Relaxed point defects in Cd2ZnSe3 (Imm2)

Each is one defect in a periodic cell, named by the atoms that it adds and removes. Nearby atoms may have rearranged, and its site needn't be the most stable one. Unless it was free, the lattice is the bulk crystal's, which may come from another functional.

One interstitial Pd atom (Cd16PdSe24Zn8, charge +2, atomic moments summing to 1.6 μB), relaxed in r2SCAN+rVV10:
49
Lattice="8.358 0 -5.9759 -8.358 0 -5.9759 0 12.61 0" pbc="T T T"
Se -1.95 12.586 -10.524
Se -2.076 4.262 -10.358
Se 2.09 4.407 -10.429
Se 2.089 8.165 -10.434
Se -2.073 8.303 -10.356
Cd 2.091 2.203 -9.17
Cd 2.088 10.364 -9.168
Zn -2.088 6.282 -8.993
Cd -2.055 2.069 -8.931
Zn 2.09 6.289 -8.873
Cd -2.055 10.495 -8.927
Se -4.16 6.283 -7.659
Se -0.022 6.281 -7.622
Se 4.203 6.284 -7.623
Se -4.168 1.975 -7.38
Se -4.169 10.59 -7.381
Se 0.096 1.92 -7.319
Se 4.083 1.916 -7.317
Se 4.083 10.647 -7.315
Se 0.094 10.654 -7.314
Pd 2.089 12.588 -7.287
Cd -4.151 4.241 -6.023
Cd 0.008 4.245 -5.952
Cd 4.169 4.246 -5.956
Cd -4.15 8.325 -6.023
Cd 0.01 8.321 -5.957
Cd 4.173 8.319 -5.952
Zn -4.207 12.587 -6.016
Zn -0.208 12.596 -5.791
Zn 4.387 12.588 -5.793
Se -6.269 12.587 -4.629
Se 2.089 12.589 -4.607
Se -2.23 12.586 -4.548
Se -2.105 4.262 -4.379
Se 2.09 4.321 -4.377
Se 2.09 8.248 -4.38
Se -2.102 8.303 -4.384
Cd -2.125 2.067 -2.953
Cd 2.09 2.13 -2.985
Zn -2.089 6.284 -3.018
Cd 2.088 10.437 -2.987
Cd -2.126 10.493 -2.953
Zn 2.09 6.286 -2.943
Se -0.019 6.282 -1.683
Se -0.012 1.976 -1.404
Se -0.012 10.59 -1.405
Cd -0.027 4.241 -0.045
Cd -0.028 8.325 -0.048
Zn 0.027 12.587 -0.04

One interstitial Pd atom (Cd16PdSe24Zn8, charge +4), relaxed in r2SCAN+rVV10:
49
Lattice="8.358 0 -5.9759 -8.358 0 -5.9759 0 12.61 0" pbc="T T T"
Se -1.849 0.003 -10.49
Se -2.066 4.27 -10.389
Se 2.087 4.445 -10.446
Se 2.093 8.165 -10.447
Se -2.055 8.351 -10.375
Cd 2.084 2.225 -9.256
Cd 2.094 10.383 -9.256
Zn -2.095 6.304 -9.044
Cd -2.035 2.109 -8.939
Zn 2.09 6.306 -8.865
Cd -2.037 10.517 -8.929
Se -4.151 6.301 -7.695
Se 4.216 6.307 -7.651
Se -0.036 6.3 -7.65
Se -4.153 2.001 -7.413
Se -4.161 10.604 -7.417
Se 0.176 1.86 -7.268
Se 3.992 1.852 -7.276
Se 4.002 10.746 -7.269
Se 0.187 10.754 -7.274
Pd 2.089 12.609 -7.233
Zn -4.226 12.606 -6.073
Cd -4.165 4.277 -6.047
Cd 0.007 4.29 -5.956
Cd 4.156 4.29 -5.962
Cd -4.162 8.328 -6.05
Cd 0.023 8.316 -5.96
Cd 4.173 8.316 -5.957
Zn -0.315 12.608 -5.711
Zn 4.494 12.608 -5.712
Se -6.27 12.608 -4.673
Se 2.093 12.608 -4.638
Se -2.33 12.602 -4.513
Se -2.124 4.256 -4.399
Se 2.084 4.368 -4.394
Se 2.096 8.241 -4.395
Se -2.114 8.339 -4.414
Zn -2.083 6.305 -3.07
Cd -2.143 2.089 -2.956
Cd 2.098 2.203 -3.01
Cd 2.081 10.404 -3.01
Cd -2.144 10.498 -2.961
Zn 2.09 6.305 -2.924
Se -0.028 6.306 -1.72
Se -0.02 2.004 -1.442
Se -0.026 10.606 -1.437
Zn 0.045 0.002 -0.098
Cd -0.017 4.28 -0.073
Cd -0.014 8.331 -0.072

One interstitial Pd atom (Cd16PdSe24Zn8), relaxed in r2SCAN+rVV10:
49
Lattice="8.358 0 -5.9759 -8.358 0 -5.9759 0 12.61 0" pbc="T T T"
Se 2.097 4.29 -10.363
Se 2.089 8.268 -10.374
Se -2.082 4.292 -10.342
Se -2.083 8.287 -10.341
Cd 2.141 2.016 -9.031
Zn 2.08 6.281 -8.962
Cd 2.124 10.533 -9.044
Cd -2.076 2.058 -8.941
Zn -2.077 6.289 -8.95
Cd -2.076 10.52 -8.938
Se -4.178 6.285 -7.641
Se 0.007 6.283 -7.619
Se 4.18 6.289 -7.645
Se -4.176 1.981 -7.358
Se 0.06 1.999 -7.403
Se -4.178 10.593 -7.359
Se 0.06 10.575 -7.401
Se 4.184 2.002 -7.309
Se 4.181 10.581 -7.309
Zn 0.182 12.594 -6.073
Zn 8.177 12.59 -6.076
Cd -4.177 4.233 -5.992
Cd 0.005 4.215 -5.979
Cd 4.181 4.275 -5.958
Cd -4.178 8.34 -5.995
Cd 4.179 8.304 -5.956
Cd 0.012 8.354 -5.985
Zn -4.183 12.592 -5.964
Zn 4.181 12.594 -5.92
Se -6.415 12.595 -4.761
Se -1.944 12.597 -4.763
Se 2.12 12.593 -4.594
Se 6.242 12.593 -4.593
Se -2.093 4.29 -4.387
Se 2.084 4.292 -4.367
Se -2.088 8.268 -4.398
Se 2.084 8.285 -4.365
Pd -4.18 12.523 -3.357
Cd -2.131 2.016 -3.055
Cd -2.122 10.536 -3.071
Cd 2.083 2.059 -2.966
Zn -2.077 6.281 -2.986
Zn 2.079 6.287 -2.974
Cd 2.079 10.519 -2.964
Se -0.005 6.281 -1.642
Se -0.053 1.998 -1.426
Se -0.057 10.573 -1.428
Cd -0.003 4.214 -0.001
Cd -0.012 8.353 -0.01

One interstitial Pd atom (Cd16PdSe24Zn8, charge -2), loosely relaxed in r2SCAN+rVV10:
49
Lattice="8.358 0 -5.9759 -8.358 0 -5.9759 0 12.61 0" pbc="T T T"
Zn 0.013 0.003 -11.431
Se -2.073 4.313 -10.389
Se 2.098 4.333 -10.408
Se -2.06 8.288 -10.396
Se 2.107 8.288 -10.399
Cd -1.897 1.941 -9.167
Cd 1.916 1.98 -9.18
Cd 1.936 10.643 -9.165
Cd -1.885 10.66 -9.181
Zn -2.071 6.303 -8.98
Zn 2.105 6.307 -8.976
Pd 0.029 -0.001 -8.876
Se 0.018 6.304 -7.623
Se -4 2.029 -7.506
Se 4.019 2.049 -7.52
Se -4.092 6.298 -7.548
Se 4.128 6.313 -7.547
Se -3.987 10.568 -7.516
Se 4.036 10.571 -7.508
Se 0.015 2.157 -7.196
Se 0.02 10.46 -7.199
Zn 3.84 0.011 -6.179
Zn -3.822 12.598 -6.162
Zn 0.016 0.005 -6.016
Cd -4.125 4.15 -5.977
Cd 4.163 4.164 -5.979
Cd -4.123 8.449 -5.981
Cd 4.166 8.456 -5.968
Cd 0.012 4.365 -5.804
Cd 0.025 8.248 -5.811
Se 5.842 0.002 -4.911
Se -5.824 12.608 -4.888
Se -1.955 0.004 -4.581
Se 1.988 12.604 -4.583
Se -2.122 4.296 -4.258
Se 2.152 4.292 -4.267
Se -2.113 8.318 -4.268
Se 2.155 8.313 -4.259
Cd -2.057 2.011 -2.87
Cd 2.091 2.009 -2.881
Zn -2.151 6.31 -2.904
Zn 2.188 6.298 -2.906
Cd -2.05 10.6 -2.878
Cd 2.094 10.596 -2.873
Se 0.017 6.306 -1.669
Se 0.021 1.886 -1.252
Se 0.022 10.725 -1.252
Cd 0.004 4.22 -0.058
Cd 0.023 8.393 -0.059

One interstitial Pd atom (Cd16PdSe24Zn8, charge -1, atomic moments summing to 0.6 μB), relaxed in r2SCAN+rVV10:
49
Lattice="8.358 0 -5.9759 -8.358 0 -5.9759 0 12.61 0" pbc="T T T"
Se 2.093 4.282 -10.37
Se 2.091 8.273 -10.377
Se -2.072 4.292 -10.328
Se -2.072 8.273 -10.322
Cd 2.166 10.566 -9.058
Cd 2.168 1.982 -9.05
Zn 2.082 6.279 -8.98
Cd -2.08 2.046 -8.937
Zn -2.062 6.279 -8.933
Cd -2.077 10.521 -8.934
Se 4.18 6.287 -7.658
Se -4.177 6.287 -7.635
Se 0.024 6.278 -7.608
Se -4.178 1.964 -7.35
Se 0.078 1.999 -7.428
Se 0.083 10.561 -7.431
Se 4.178 2.028 -7.27
Se 4.184 10.55 -7.273
Se -4.177 10.609 -7.349
Zn 0.206 12.584 -6.092
Zn 8.156 12.6 -6.091
Cd -4.181 4.22 -5.998
Cd 0.013 4.193 -5.982
Cd -4.175 8.354 -5.994
Cd 0.012 8.366 -5.987
Cd 4.179 4.292 -5.934
Cd 4.181 8.285 -5.936
Zn -4.177 12.592 -5.902
Zn 4.181 12.591 -5.931
Se -6.466 12.588 -4.806
Se -1.888 12.596 -4.806
Se 2.136 12.596 -4.593
Se 6.226 12.588 -4.592
Se -2.092 4.29 -4.399
Se -2.088 8.28 -4.397
Se 2.075 8.279 -4.352
Se 2.073 4.299 -4.346
Pd -4.177 12.551 -3.313
Cd -2.177 1.992 -3.079
Cd -2.151 10.576 -3.079
Cd 2.079 2.051 -2.957
Zn -2.079 6.283 -3.004
Zn 2.065 6.291 -2.955
Cd 2.083 10.526 -2.963
Se -0.021 6.287 -1.631
Se -0.084 2.009 -1.46
Se -0.07 10.573 -1.448
Cd -0.006 4.2 -0.009
Cd -0.013 8.374 -0.009

One interstitial Pd atom (Cd16PdSe24Zn8, charge +1, atomic moments summing to 0.8 μB), relaxed in r2SCAN+rVV10:
49
Lattice="8.358 0 -5.9759 -8.358 0 -5.9759 0 12.61 0" pbc="T T T"
Se -2.102 4.273 -10.351
Se 2.09 4.381 -10.402
Se 2.089 8.193 -10.407
Se -2.102 8.294 -10.352
Cd 2.091 2.098 -9.237
Cd 2.088 10.472 -9.239
Zn -2.095 6.284 -8.974
Cd -2.011 2.05 -8.949
Zn 2.09 6.29 -8.873
Cd -2.01 10.514 -8.949
Se -4.173 6.284 -7.65
Se -0.02 6.281 -7.609
Se 4.2 6.284 -7.609
Se -4.103 2.018 -7.364
Se -4.103 10.548 -7.367
Pd 2.088 12.587 -7.383
Se 0.115 1.901 -7.342
Se 4.065 1.902 -7.342
Se 0.113 10.663 -7.341
Se 4.063 10.663 -7.341
Zn -4.137 12.586 -6.074
Cd 0.03 4.205 -5.973
Cd 4.15 4.206 -5.975
Cd -4.141 4.262 -5.987
Cd 8.322 4.262 -5.987
Cd -4.141 8.308 -5.989
Cd 8.32 8.308 -5.989
Cd 0.03 8.358 -5.975
Cd 4.15 8.36 -5.973
Zn -0.03 12.587 -5.737
Zn 4.208 12.587 -5.738
Se -6.269 12.59 -4.829
Se -2.154 12.587 -4.594
Se 6.332 12.587 -4.594
Se -2.076 4.272 -4.374
Se 2.091 4.287 -4.357
Se -2.076 8.294 -4.378
Se 2.089 8.28 -4.359
Se 2.089 12.587 -4.402
Cd -2.168 2.049 -2.972
Zn -2.082 6.284 -2.999
Zn 2.09 6.284 -2.977
Cd -2.171 10.513 -2.974
Cd 2.09 2.122 -2.872
Cd 2.088 10.441 -2.872
Se -0.005 6.284 -1.674
Se -0.075 2.018 -1.388
Se -0.078 10.548 -1.391
Zn -0.043 12.586 -0.097

One interstitial Pd atom (Cd16PdSe24Zn8, charge +3, atomic moments summing to 0.8 μB), relaxed in r2SCAN+rVV10:
49
Lattice="8.358 0 -5.9759 -8.358 0 -5.9759 0 12.61 0" pbc="T T T"
Se -1.91 -0.001 -10.526
Se -2.078 4.266 -10.381
Se 2.09 4.433 -10.441
Se 2.089 8.175 -10.44
Se -2.075 8.344 -10.374
Cd 2.094 2.185 -9.289
Cd 2.087 10.423 -9.289
Zn -2.101 6.302 -9.031
Cd -2.013 2.086 -8.944
Zn 2.09 6.304 -8.868
Cd -2.01 10.526 -8.939
Se -4.155 6.304 -7.681
Se -0.035 6.298 -7.642
Se 4.214 6.309 -7.642
Se -4.125 2.016 -7.403
Se -4.125 10.593 -7.405
Pd 2.09 -0.001 -7.291
Se 0.192 1.862 -7.303
Se 3.989 1.857 -7.3
Se 0.19 10.75 -7.3
Se 3.987 10.745 -7.302
Zn -4.189 -0.001 -6.092
Cd -4.152 4.28 -6.035
Cd 0.029 4.272 -5.958
Cd 4.144 4.276 -5.963
Cd -4.154 8.33 -6.036
Cd 0.034 8.331 -5.963
Cd 4.15 8.336 -5.958
Zn -0.207 0.002 -5.697
Zn 4.385 12.606 -5.696
Se -6.269 -0.001 -4.755
Se -2.27 12.607 -4.551
Se 2.089 12.608 -4.534
Se -2.104 4.262 -4.397
Se 2.089 4.343 -4.376
Se -2.101 8.341 -4.405
Se 2.09 8.265 -4.376
Zn -2.078 6.304 -3.055
Cd -2.169 2.079 -2.963
Cd 2.091 2.179 -2.952
Cd 2.088 10.427 -2.952
Cd -2.166 10.521 -2.968
Zn 2.09 6.304 -2.94
Se -0.023 6.303 -1.705
Se -0.054 2.015 -1.429
Se -0.055 10.592 -1.427
Zn 0.008 -0.001 -0.116
Cd -0.025 4.278 -0.06
Cd -0.027 8.328 -0.06
